Relaxed structures from a DFT study of interstitial H in amorphous Ga-Zn oxide (Ga:Zn = 5:1)

They can include metastable forms and reference structures, such as a clean host or a free molecule. Learned potentials proposed many of the starting structures, and made any amorphous part.

A periodic cell (Ga60HO102Zn12, charge +1), relaxed in r2SCAN:
175
Lattice="12.803 0 0 0 12.803 0 0 0 12.803" pbc="T T T"
O 0.414 2.095 0.104
O 2.393 8.166 0.124
O 7.654 9.299 0.062
Zn 11.823 10.63 0.088
Ga 2.394 9.961 0.25
Ga 9.544 3.135 0.278
O 10.119 1.423 0.417
Ga 3.927 7.233 0.415
O 5.345 0.254 0.574
O 7.616 6.331 0.592
O 9.028 11.77 0.624
Ga 2.154 2.184 0.791
O 10.996 4.26 0.768
O 12.616 7.273 0.9
O 10.465 9.295 0.856
Ga 7.154 12.491 0.951
O 5.531 4.254 1.082
Ga 5.841 2.15 1.175
Ga 7.008 7.949 1.169
O 11.95 12.247 1.271
O 2.295 0.36 1.381
O 3.86 10.524 1.395
O 1.075 10.502 1.461
O 8.33 3.601 1.59
Zn 1.143 5.957 1.586
Ga 3.987 12.369 1.589
Ga 7.103 5 1.728
O 5.217 8.011 1.661
Ga 8.718 10.139 1.671
Ga 10.201 12.689 1.789
O 3.089 6.136 1.868
O 7.314 1.284 2.03
Ga 11.422 8.123 1.987
O 4.347 2.263 2.223
O 1.915 3.349 2.207
Ga 0.77 12.355 2.224
Zn 3.813 4.204 2.255
O 6.996 11.173 2.251
Ga 10.941 5.038 2.469
O 8.098 8.595 2.573
O 10.296 6.793 2.74
Ga 4.454 9.3 2.782
O 12.698 5.286 2.925
O 9.853 11.055 2.875
Ga 8.655 2.34 2.982
Ga 1.224 9.592 3.108
O 9.982 1.013 3.219
O 0.107 1.099 3.2
O 7.387 5.793 3.311
O 4.604 12.602 3.317
O 2.77 8.63 3.352
O 12.488 8.668 3.415
O 10.144 3.81 3.522
Ga 1.238 2.506 3.692
Ga 3.382 6.687 3.659
Ga 8.983 7.563 3.845
O 1.216 11.357 3.818
Ga 4.354 1.512 3.905
O 4.399 5.055 3.935
Ga 6.188 11.651 3.855
O 4.908 7.665 4.273
O 5.164 10.15 4.286
Ga 11.38 0.84 4.481
O 2.807 2.209 4.648
Ga 6.31 6.495 4.563
Ga 9.773 10.617 4.626
Ga 0.287 5.203 4.7
O 1.923 6.116 4.735
O 8.188 2.672 4.754
O 10.135 8.794 4.886
O 5.436 2.527 4.997
O 0.449 3.424 5.097
O 6.579 0.068 5.164
Ga 9.797 3.494 5.279
O 7.841 7.364 5.271
Zn 11.944 8.039 5.274
O 8.012 10.656 5.269
O 10.809 11.951 5.38
Ga 1.426 12.212 5.413
Ga 4.724 4.177 5.513
O 0.051 0.617 5.718
O 10.915 2.132 5.773
O 11.88 6.072 5.764
Ga 4.537 9.055 5.75
O 3.038 0.06 5.878
Ga 6.981 1.815 5.871
O 5.883 5.534 6.128
O 0.907 8.404 6.2
Zn 7.809 8.972 6.269
Ga 2.065 6.954 6.359
Ga 3.044 1.987 6.565
Ga 12.626 2.37 6.645
O 3.781 7.498 6.566
O 3.329 10.229 6.613
Ga 7.367 11.854 6.595
O 9.565 4.605 6.688
O 0.666 11.227 6.823
O 3.583 3.802 6.884
O 5.937 8.711 7.037
Ga 11.779 12.069 6.961
O 8.103 0.676 7.093
Zn 7.662 4.824 7.17
Ga 1.657 9.746 7.221
Ga 3.989 12.085 7.236
O 6.747 3.077 7.317
O 5.682 11.424 7.386
O 1.476 1.842 7.538
Ga 11.289 5.356 7.464
Ga 5.383 6.874 7.516
O 4.45 1.229 7.587
O 12.237 3.769 7.839
H 9.545 3.221 7.947
O 1.72 6.058 7.889
O 7.927 10.465 7.921
O 7.09 6.303 8.211
O 12.05 0.635 8.27
O 10.898 11.029 8.318
O 11.941 6.988 8.377
Ga 5.535 2.376 8.55
Zn 3.205 4.807 8.522
O 9.471 8.267 8.555
Ga 6.139 10.032 8.572
O 2.837 11.98 8.744
Ga 1.241 0.368 8.808
Ga 8.417 1.186 8.819
O 9.468 2.735 8.796
Ga 9.444 10.097 8.908
O 4.371 6.37 8.987
Ga 0.845 7.247 8.953
O 1.399 9.079 8.953
O 10.191 5.377 9.121
Ga 7.92 7.481 9.265
Zn 0.449 3.194 9.431
O 6.749 1.369 9.559
Ga 10.58 7.117 9.679
O 6.548 8.578 9.688
Ga 11.335 12.328 9.67
O 4.529 3.271 9.828
O 0.377 11.807 9.798
O 9.476 0.136 9.857
O 2.064 4.147 9.989
Ga 10.193 3.855 10.112
O 1.485 1.575 10.178
O 5.394 10.783 10.162
Ga 1.184 10.308 10.347
Ga 3.854 11.752 10.314
Ga 3.117 2.278 10.575
Ga 5.089 6.58 10.635
O 1.111 6.863 10.735
O 9.172 10.271 10.721
O 4.252 0.663 10.783
O 11.816 3.402 10.829
O 8.808 7.07 10.816
O 6.217 5.185 11.024
Ga 6.045 0.904 11.229
O 11.246 7.869 11.179
Ga 2.053 5.359 11.332
Zn 6.254 9.479 11.444
O 2.681 10.803 11.386
O 9.012 3.882 11.506
Ga 9.121 11.998 11.478
O 11.128 12.088 11.544
Zn 7.989 5.539 11.648
O 0.354 9.654 11.842
Ga 5.075 4.002 11.912
O 3.789 5.68 11.894
O 5.13 7.908 11.878
Zn 9.493 8.669 11.907
O 7.341 12.558 11.852
Ga 0.112 7.814 11.996
O 6.18 2.482 12.179
O 3.338 2.896 12.336
Zn 11.888 0.813 12.517
Ga 12.453 3.731 12.546
O 0.988 4.926 12.727

A periodic cell (Ga60HO102Zn12, charge +1), relaxed in HSE06:
175
Lattice="12.803 0 0 0 12.803 0 0 0 12.803" pbc="T T T"
O 0.42 2.105 0.099
O 2.409 8.189 0.127
O 7.65 9.291 0.059
Zn 11.812 10.641 0.073
Ga 2.407 9.976 0.249
Ga 9.543 3.145 0.291
O 10.117 1.434 0.425
Ga 3.926 7.246 0.426
O 5.354 0.243 0.586
O 7.592 6.323 0.599
O 9.03 11.772 0.618
Ga 2.154 2.185 0.784
O 10.997 4.257 0.785
O 12.616 7.29 0.892
O 10.467 9.3 0.858
Ga 7.164 12.488 0.948
O 5.525 4.259 1.12
Ga 5.846 2.119 1.187
Ga 7.011 7.948 1.173
O 11.951 12.252 1.267
O 2.299 0.365 1.378
O 3.861 10.535 1.4
O 1.086 10.512 1.452
O 8.324 3.593 1.6
Zn 1.138 5.973 1.585
Ga 3.989 12.375 1.595
Ga 7.106 4.996 1.745
O 5.22 8.031 1.655
Ga 8.723 10.14 1.664
Ga 10.202 12.689 1.786
O 3.087 6.152 1.879
O 7.326 1.278 2.027
Ga 11.424 8.127 1.985
O 4.353 2.251 2.22
O 1.925 3.333 2.209
O 7.005 11.177 2.249
Ga 0.772 12.356 2.217
Zn 3.805 4.197 2.285
Ga 10.947 5.042 2.483
O 8.112 8.595 2.562
O 10.303 6.799 2.74
Ga 4.449 9.303 2.783
O 12.7 5.291 2.934
O 9.845 11.064 2.871
Ga 8.664 2.335 2.986
Ga 1.23 9.598 3.093
O 10 1.019 3.211
O 0.116 1.091 3.206
O 7.371 5.787 3.321
O 4.609 12.603 3.318
O 2.772 8.641 3.354
O 12.5 8.669 3.402
O 10.135 3.825 3.53
Ga 1.247 2.493 3.692
Ga 3.383 6.688 3.669
Ga 9.001 7.586 3.845
O 1.21 11.357 3.806
Ga 6.184 11.649 3.846
Ga 4.362 1.511 3.902
O 4.377 5.051 3.952
O 4.907 7.663 4.274
O 5.17 10.145 4.283
Ga 11.387 0.841 4.481
O 2.811 2.18 4.642
Ga 6.317 6.507 4.571
Ga 9.781 10.625 4.622
Ga 0.3 5.201 4.704
O 1.922 6.13 4.745
O 8.205 2.652 4.756
O 10.154 8.805 4.867
O 5.449 2.53 4.977
O 0.469 3.422 5.09
O 6.597 0.059 5.152
Ga 9.801 3.49 5.283
O 7.851 7.377 5.256
Zn 11.961 8.034 5.267
O 8.036 10.657 5.286
O 10.814 11.956 5.378
Ga 1.415 12.202 5.404
Ga 4.738 4.173 5.515
O 0.051 0.61 5.718
O 10.937 2.141 5.761
O 11.89 6.06 5.769
Ga 4.538 9.053 5.753
O 3.022 0.037 5.873
Ga 6.983 1.808 5.86
O 5.886 5.54 6.126
O 0.913 8.387 6.222
Zn 7.793 8.979 6.262
Ga 2.079 6.947 6.374
Ga 3.047 1.972 6.553
Ga 12.644 2.372 6.636
O 3.792 7.495 6.565
O 3.328 10.216 6.619
Ga 7.365 11.852 6.595
O 9.572 4.593 6.695
O 0.653 11.205 6.8
O 3.582 3.786 6.862
O 5.937 8.709 7.036
Ga 11.784 12.066 6.959
O 8.084 0.674 7.101
Zn 7.663 4.817 7.179
Ga 1.655 9.741 7.222
Ga 3.984 12.074 7.223
O 6.742 3.07 7.298
O 5.678 11.413 7.372
O 4.473 1.203 7.531
O 1.482 1.825 7.525
Ga 11.3 5.346 7.467
Ga 5.384 6.873 7.52
O 12.25 3.762 7.834
O 1.742 6.063 7.907
O 7.924 10.477 7.93
H 9.546 3.225 7.962
O 7.092 6.306 8.211
O 12.055 0.624 8.268
O 10.892 11.033 8.315
O 11.947 6.976 8.388
Ga 5.527 2.354 8.514
Zn 3.226 4.766 8.535
O 9.471 8.274 8.568
Ga 6.141 10.043 8.573
O 2.845 11.996 8.742
Ga 1.243 0.373 8.808
Ga 8.412 1.189 8.82
O 9.454 2.744 8.808
Ga 9.44 10.104 8.909
O 4.382 6.358 8.989
Ga 0.85 7.246 8.955
O 1.399 9.081 8.954
O 10.207 5.369 9.126
Ga 7.916 7.487 9.26
Zn 0.441 3.199 9.447
O 6.746 1.388 9.556
O 4.474 3.256 9.72
Ga 10.575 7.112 9.672
O 6.561 8.598 9.676
Ga 11.336 12.325 9.661
O 9.473 0.137 9.846
O 0.38 11.804 9.785
O 2.046 4.162 10.008
Ga 10.184 3.858 10.126
O 1.496 1.582 10.168
O 5.379 10.779 10.157
Ga 1.184 10.31 10.347
Ga 3.853 11.762 10.312
Ga 3.125 2.287 10.561
Ga 5.059 6.542 10.648
O 1.098 6.876 10.743
O 9.182 10.282 10.72
O 4.261 0.667 10.787
O 11.803 3.405 10.843
O 8.789 7.054 10.805
O 6.172 5.148 11.056
Ga 6.05 0.928 11.225
O 11.219 7.855 11.18
Ga 2.031 5.372 11.341
Zn 6.233 9.456 11.436
O 2.676 10.812 11.382
O 9.013 3.891 11.522
Ga 9.123 12.008 11.47
O 11.127 12.107 11.533
Zn 7.955 5.534 11.646
O 0.335 9.655 11.826
O 3.762 5.684 11.919
O 5.131 7.879 11.872
Zn 9.474 8.667 11.898
O 7.353 12.593 11.854
Ga 5.046 4.024 12.023
Ga 0.081 7.824 11.986
O 6.148 2.49 12.199
O 3.341 2.905 12.328
Zn 11.879 0.826 12.527
Ga 12.448 3.735 12.555
O 0.974 4.933 12.733

A periodic cell (Ga60HO102Zn12, charge -1), relaxed in r2SCAN:
175
Lattice="12.803 0 0 0 12.803 0 0 0 12.803" pbc="T T T"
O 0.378 2.12 0.071
O 2.43 8.156 0.136
O 7.668 9.294 0.091
Zn 11.797 10.595 0.052
Ga 2.385 9.953 0.225
Ga 9.573 3.152 0.293
O 10.126 1.43 0.389
Ga 3.971 7.231 0.405
O 5.351 0.253 0.598
O 7.626 6.335 0.61
O 8.999 11.779 0.645
Ga 2.096 2.195 0.76
O 11.027 4.266 0.797
O 10.463 9.258 0.848
O 12.623 7.262 0.87
Ga 7.158 12.479 0.976
O 5.554 4.239 1.068
O 11.977 12.29 1.139
Ga 5.861 2.148 1.175
Ga 7.034 7.952 1.203
O 2.295 0.368 1.352
O 1.073 10.497 1.443
O 3.848 10.529 1.396
O 8.351 3.601 1.609
Zn 1.175 5.973 1.579
Ga 3.98 12.376 1.595
Ga 7.113 4.992 1.737
O 5.238 8.026 1.662
Ga 8.752 10.15 1.683
Ga 10.246 12.728 1.71
O 3.126 6.128 1.858
O 7.332 1.287 2.035
Ga 11.44 8.106 1.976
O 4.384 2.251 2.239
O 1.923 3.322 2.215
Zn 3.812 4.167 2.241
Ga 0.751 12.365 2.161
O 7.005 11.163 2.282
Ga 10.978 5.016 2.502
O 8.141 8.604 2.588
O 10.328 6.78 2.756
Ga 4.454 9.301 2.785
O 12.736 5.304 2.929
O 9.935 11.05 2.852
Ga 8.685 2.334 3.001
O 0.09 1.102 3.135
Ga 1.249 9.603 3.091
O 9.996 0.984 3.197
O 7.397 5.803 3.309
O 4.606 12.583 3.325
O 2.783 8.627 3.351
O 12.517 8.661 3.388
O 10.178 3.776 3.534
Ga 1.233 2.472 3.7
Ga 3.438 6.644 3.657
O 1.219 11.371 3.78
Ga 4.378 1.499 3.913
O 4.393 4.991 3.918
Ga 9.029 7.572 3.858
Ga 6.195 11.638 3.882
O 4.934 7.642 4.264
O 5.172 10.132 4.301
Ga 11.396 0.835 4.466
O 2.814 2.172 4.638
Ga 6.367 6.498 4.602
Ga 9.803 10.631 4.604
Ga 0.348 5.179 4.702
O 1.972 6.111 4.731
O 8.215 2.659 4.773
O 10.178 8.809 4.885
O 5.446 2.51 5.015
O 0.45 3.402 5.096
O 6.576 0.071 5.179
Zn 11.991 8.033 5.249
Ga 9.815 3.499 5.316
O 7.869 7.413 5.257
O 8.043 10.688 5.25
O 10.84 11.942 5.39
Ga 1.43 12.211 5.386
Ga 4.762 4.173 5.529
O 0.101 0.643 5.635
O 10.911 2.105 5.767
O 12.005 6.106 5.769
Ga 4.563 9.01 5.762
O 3.054 0.026 5.866
Ga 7 1.83 5.904
O 5.831 5.566 6.102
O 0.943 8.416 6.185
Ga 2.097 6.964 6.348
Zn 7.87 8.999 6.276
Ga 3.054 1.972 6.548
O 9.67 4.794 6.542
O 3.804 7.496 6.595
O 3.363 10.208 6.626
Ga 7.384 11.868 6.609
Ga 12.594 2.294 6.695
O 0.666 11.214 6.791
O 3.591 3.784 6.88
O 5.988 8.65 7.024
Ga 11.764 12.014 6.999
O 8.09 0.691 7.122
Ga 1.681 9.753 7.215
Ga 4.002 12.062 7.228
O 6.698 3.093 7.328
Ga 11.3 5.341 7.425
O 5.694 11.388 7.372
O 1.501 1.823 7.52
Ga 5.494 6.781 7.509
O 4.435 1.204 7.596
O 12.258 3.76 7.834
Zn 8.126 4.466 7.769
O 1.753 6.074 7.886
O 7.939 10.427 7.88
O 12.077 0.663 8.146
O 7.21 6.156 8.211
O 11.967 6.956 8.384
O 10.902 11.088 8.398
Zn 3.225 4.816 8.5
O 9.494 8.286 8.542
Ga 6.153 9.97 8.54
Ga 5.532 2.343 8.555
O 2.842 11.958 8.736
Ga 1.252 0.386 8.796
O 9.15 2.946 8.818
Ga 8.422 1.285 8.851
Ga 0.864 7.249 8.946
O 1.385 9.095 8.946
Ga 9.453 10.126 8.916
O 4.446 6.325 8.972
O 10.12 5.413 9.065
Ga 7.959 7.43 9.22
Zn 0.463 3.247 9.447
O 6.7 1.285 9.548
O 6.528 8.473 9.641
Ga 10.593 7.116 9.655
O 9.397 0.104 9.842
O 0.368 11.855 9.793
Ga 11.334 12.55 9.772
O 4.567 3.245 9.87
Ga 10.159 3.843 10.042
O 2.108 4.171 9.981
O 1.512 1.611 10.15
O 5.404 10.719 10.124
Ga 1.161 10.345 10.328
Ga 3.877 11.714 10.292
H 11.715 1.199 10.625
Ga 3.14 2.264 10.588
Ga 5.156 6.597 10.616
O 1.137 6.871 10.731
O 8.887 10.182 10.667
O 4.24 0.62 10.808
O 11.854 3.727 10.771
O 8.819 7.084 10.813
O 6.262 5.186 11.028
O 11.258 7.921 11.135
Ga 6.039 0.874 11.233
Ga 2.088 5.369 11.333
Zn 6.357 9.455 11.397
O 2.686 10.793 11.362
Ga 9.047 11.9 11.438
O 9.073 3.932 11.543
O 10.955 11.763 11.521
Zn 8.03 5.553 11.668
O 0.408 9.644 11.846
Ga 5.108 3.991 11.88
O 3.83 5.685 11.879
O 5.174 7.912 11.873
Zn 9.482 8.676 11.887
O 7.293 12.493 11.866
Ga 0.112 7.814 11.968
O 6.196 2.459 12.173
Zn 11.81 0.827 12.263
O 3.344 2.885 12.346
Ga 12.458 3.772 12.517
O 1.041 4.924 12.737

A periodic cell (Ga60HO102Zn12, charge -1), relaxed in HSE06:
175
Lattice="12.803 0 0 0 12.803 0 0 0 12.803" pbc="T T T"
Zn 11.79 10.604 0.05
O 0.379 2.124 0.068
O 2.443 8.17 0.134
O 7.665 9.285 0.088
Ga 2.399 9.96 0.231
Ga 9.573 3.157 0.302
O 10.127 1.437 0.392
Ga 3.968 7.235 0.406
O 5.357 0.243 0.612
O 7.607 6.327 0.615
O 9.001 11.78 0.645
Ga 2.091 2.19 0.758
O 11.029 4.261 0.809
O 12.626 7.27 0.865
O 10.467 9.261 0.853
Ga 7.163 12.478 0.978
O 5.551 4.222 1.063
Ga 5.863 2.131 1.177
Ga 7.038 7.949 1.206
O 11.978 12.288 1.151
O 2.298 0.369 1.355
O 1.087 10.505 1.438
O 3.852 10.536 1.401
O 8.348 3.592 1.615
Zn 1.172 5.973 1.574
Ga 3.982 12.379 1.604
Ga 7.104 4.979 1.734
O 5.24 8.039 1.65
Ga 8.756 10.153 1.679
Ga 10.249 12.732 1.707
O 3.128 6.138 1.861
O 7.339 1.284 2.03
Ga 11.447 8.108 1.972
O 4.398 2.244 2.247
O 1.934 3.307 2.215
Zn 3.816 4.161 2.245
Ga 0.755 12.367 2.161
O 7.011 11.17 2.287
Ga 10.98 5.021 2.509
O 8.153 8.604 2.577
O 10.335 6.788 2.757
Ga 4.451 9.297 2.783
O 12.736 5.305 2.934
O 9.923 11.06 2.853
Ga 8.686 2.329 3.003
O 0.103 1.1 3.144
Ga 1.254 9.611 3.083
O 10.012 0.996 3.189
O 7.356 5.777 3.305
O 2.783 8.637 3.35
O 4.603 12.586 3.333
O 12.527 8.666 3.378
O 10.166 3.792 3.537
Ga 1.245 2.468 3.702
Ga 3.439 6.638 3.66
O 1.218 11.374 3.776
Ga 4.385 1.502 3.917
O 4.357 4.977 3.932
Ga 9.056 7.608 3.858
Ga 6.184 11.641 3.876
O 4.932 7.637 4.256
O 5.177 10.124 4.296
Ga 11.405 0.841 4.464
O 2.818 2.153 4.643
Ga 6.373 6.508 4.601
Ga 9.811 10.646 4.604
Ga 0.356 5.183 4.703
O 1.966 6.133 4.736
O 8.226 2.644 4.776
O 10.196 8.825 4.873
O 5.452 2.508 5.019
O 0.469 3.408 5.09
O 6.59 0.063 5.172
O 7.881 7.42 5.234
Zn 12.007 8.034 5.245
Ga 9.817 3.499 5.313
O 8.067 10.688 5.272
O 10.849 11.951 5.387
Ga 1.427 12.212 5.382
Ga 4.769 4.172 5.532
O 0.104 0.645 5.635
O 10.931 2.119 5.753
O 12.009 6.103 5.769
Ga 4.564 9.014 5.763
O 3.047 0.014 5.873
Ga 7.004 1.826 5.904
O 5.828 5.575 6.094
O 0.946 8.422 6.2
Ga 2.105 6.981 6.349
Zn 7.853 9.002 6.267
Ga 3.056 1.965 6.55
O 9.679 4.779 6.55
O 3.814 7.5 6.588
O 3.363 10.203 6.635
Ga 7.384 11.868 6.611
Ga 12.608 2.301 6.686
O 0.66 11.21 6.778
O 3.601 3.774 6.881
O 5.99 8.653 7.019
Ga 11.768 12.018 6.997
O 8.079 0.69 7.128
Ga 1.679 9.763 7.222
Ga 3.998 12.058 7.23
O 6.697 3.084 7.33
Ga 11.306 5.335 7.426
O 5.692 11.387 7.368
O 1.503 1.813 7.513
Ga 5.498 6.784 7.507
O 4.437 1.197 7.59
O 12.272 3.76 7.827
Zn 8.126 4.465 7.772
O 1.759 6.101 7.886
O 7.936 10.441 7.891
O 12.084 0.659 8.143
O 7.212 6.166 8.207
O 11.966 6.954 8.387
O 10.893 11.101 8.392
Zn 3.209 4.818 8.489
O 9.493 8.293 8.55
Ga 6.157 9.984 8.543
Ga 5.529 2.334 8.551
O 2.842 11.963 8.738
Ga 1.247 0.386 8.794
O 9.136 2.951 8.843
Ga 8.418 1.288 8.853
Ga 0.858 7.26 8.947
O 1.378 9.103 8.948
Ga 9.452 10.133 8.915
O 4.455 6.316 8.964
O 10.135 5.407 9.069
Ga 7.954 7.441 9.217
O 6.698 1.284 9.547
Zn 0.458 3.245 9.457
Ga 10.586 7.114 9.647
O 6.541 8.497 9.629
O 9.398 0.111 9.842
O 0.365 11.851 9.782
Ga 11.332 12.555 9.766
O 4.56 3.22 9.869
O 2.1 4.182 9.976
O 1.523 1.611 10.139
Ga 10.151 3.848 10.056
O 5.387 10.713 10.123
Ga 1.149 10.346 10.335
Ga 3.867 11.706 10.293
H 11.725 1.208 10.604
Ga 3.149 2.24 10.592
Ga 5.122 6.554 10.625
O 1.127 6.877 10.731
O 8.916 10.193 10.67
O 4.246 0.602 10.818
O 11.843 3.713 10.78
O 8.806 7.076 10.802
O 6.24 5.163 11.038
O 11.24 7.898 11.138
Ga 6.043 0.867 11.228
Ga 2.073 5.371 11.328
Zn 6.332 9.43 11.395
O 2.672 10.793 11.364
Ga 9.051 11.908 11.435
O 10.958 11.788 11.525
O 9.077 3.946 11.559
Zn 8.009 5.555 11.667
O 0.385 9.64 11.837
Ga 5.097 3.968 11.893
O 3.811 5.678 11.883
O 5.167 7.884 11.86
Zn 9.471 8.672 11.881
O 7.3 12.499 11.871
Ga 0.091 7.816 11.961
O 6.185 2.442 12.178
Zn 11.805 0.832 12.261
O 3.341 2.873 12.343
Ga 12.453 3.772 12.522
O 1.03 4.925 12.731

A periodic cell (Ga60HO102Zn12, charge -1), relaxed in r2SCAN:
175
Lattice="12.803 0 0 0 12.803 0 0 0 12.803" pbc="T T T"
O 7.625 9.32 0.004
O 0.417 2.131 0.1
O 2.384 8.212 0.068
Ga 2.388 10.009 0.224
Ga 9.551 3.171 0.289
Ga 3.896 7.252 0.387
O 10.136 1.46 0.46
O 5.377 0.261 0.585
O 7.564 6.34 0.569
O 9.057 11.804 0.57
Ga 2.146 2.194 0.807
O 11.01 4.269 0.793
O 10.458 9.299 0.815
O 12.642 7.339 0.893
Ga 7.198 12.522 0.928
Ga 6.964 7.973 1.105
Ga 5.863 2.133 1.205
O 5.535 4.268 1.156
O 11.951 12.247 1.214
O 2.299 0.358 1.356
O 3.87 10.54 1.366
O 1.093 10.516 1.463
O 8.36 3.632 1.631
Zn 1.125 5.983 1.58
O 5.183 8.032 1.618
Ga 8.71 10.146 1.589
Ga 3.998 12.383 1.574
Ga 7.128 5.02 1.745
O 3.079 6.141 1.843
Ga 10.222 12.716 1.785
O 7.364 1.305 2.03
Ga 11.402 8.125 1.987
O 4.334 2.236 2.202
O 1.895 3.329 2.242
O 7.013 11.195 2.216
Ga 0.759 12.353 2.215
Zn 3.773 4.17 2.304
Ga 10.958 5.021 2.501
O 8.061 8.608 2.486
O 10.258 6.759 2.639
Ga 4.448 9.31 2.772
O 9.839 11.064 2.785
O 12.705 5.345 2.938
Ga 8.732 2.358 3.021
Ga 1.224 9.6 3.11
O 0.081 1.067 3.167
O 9.998 0.963 3.283
O 7.434 5.874 3.297
O 2.77 8.631 3.311
O 4.614 12.589 3.305
O 12.486 8.677 3.407
O 10.205 3.761 3.555
Ga 3.407 6.673 3.635
Ga 1.168 2.474 3.737
Ga 8.893 7.495 3.736
O 1.187 11.356 3.831
Ga 6.216 11.652 3.837
Ga 4.338 1.494 3.898
O 4.452 5.047 3.907
O 4.913 7.667 4.237
O 5.2 10.141 4.266
Ga 9.742 10.552 4.498
Ga 11.376 0.764 4.602
O 2.791 2.188 4.624
Ga 6.314 6.486 4.587
O 10.07 8.733 4.646
Ga 0.33 5.191 4.712
O 1.998 6.066 4.73
O 8.214 2.709 4.771
O 5.45 2.53 4.931
O 6.601 0.083 5.133
O 0.379 3.419 5.1
O 7.801 7.428 5.223
O 8.028 10.693 5.239
Ga 9.838 3.495 5.35
Zn 11.943 8.084 5.286
O 10.917 11.753 5.301
Ga 1.366 12.246 5.429
Ga 4.77 4.172 5.519
O 0.107 0.715 5.693
Ga 4.604 9.011 5.745
O 3.022 0.018 5.846
O 12.014 6.158 5.778
Ga 6.983 1.847 5.854
O 10.844 2.059 5.867
O 5.844 5.558 6.108
O 1.074 8.399 6.142
Zn 7.835 9.004 6.228
Ga 2.15 6.913 6.352
Ga 3.032 1.975 6.524
O 9.684 4.829 6.544
O 3.85 7.487 6.59
H 11.468 9.321 6.575
O 3.453 10.216 6.634
Ga 7.396 11.893 6.585
Ga 12.516 2.229 6.843
O 3.573 3.788 6.837
Ga 11.693 10.877 6.751
O 0.716 11.173 6.828
O 6.002 8.67 7.037
O 8.078 0.724 7.088
Ga 1.794 9.712 7.197
Ga 4.018 12.088 7.2
O 6.67 3.118 7.263
Ga 11.329 5.366 7.429
O 5.721 11.43 7.363
O 4.481 1.201 7.483
Ga 5.483 6.78 7.511
O 1.545 1.835 7.572
Zn 8.089 4.497 7.705
O 12.277 3.811 7.843
O 1.788 6.054 7.903
O 7.955 10.467 7.888
O 7.198 6.175 8.237
O 10.802 11.177 8.336
O 11.988 7.004 8.379
Ga 5.502 2.363 8.486
Zn 3.206 4.72 8.534
Ga 6.158 10.016 8.525
O 12.173 1.12 8.583
O 9.514 8.309 8.59
O 2.877 11.987 8.726
Ga 1.265 0.412 8.826
Ga 8.404 1.354 8.791
O 9.089 3.027 8.775
Ga 0.893 7.249 8.934
O 1.445 9.087 8.938
O 4.427 6.305 8.966
Ga 9.423 10.133 8.951
O 10.201 5.419 9.12
Ga 7.965 7.447 9.233
O 6.695 1.364 9.516
Zn 0.349 3.032 9.48
Ga 11.338 12.565 9.533
O 6.604 8.573 9.644
O 0.33 11.785 9.607
O 4.453 3.269 9.701
Ga 10.633 7.129 9.675
O 9.467 0.271 9.815
Ga 10.118 3.828 10.04
O 1.988 4.096 10
O 5.388 10.755 10.121
O 1.553 1.486 10.297
Ga 1.176 10.367 10.291
Ga 3.879 11.778 10.291
Ga 3.131 2.299 10.586
Ga 5.08 6.536 10.624
O 1.128 6.88 10.727
O 9.172 10.34 10.744
O 4.278 0.673 10.81
O 11.726 3.377 10.848
O 8.809 7.09 10.829
O 6.184 5.145 11.073
Ga 6.065 0.965 11.208
O 11.272 7.903 11.172
Ga 2.016 5.337 11.307
Zn 6.249 9.465 11.383
O 2.665 10.857 11.357
Ga 9.161 12.102 11.428
O 11.156 12.186 11.444
O 9.023 3.932 11.54
Zn 7.978 5.551 11.635
O 5.128 7.89 11.84
O 0.352 9.716 11.801
O 7.377 12.647 11.833
O 3.753 5.686 11.892
Zn 9.494 8.685 11.876
Ga 0.151 7.865 11.986
Ga 5.047 4.046 12.059
O 6.163 2.517 12.209
O 3.349 2.937 12.356
Zn 11.897 0.851 12.486
Ga 12.427 3.751 12.527
O 0.96 4.949 12.721
Zn 11.771 10.673 12.801
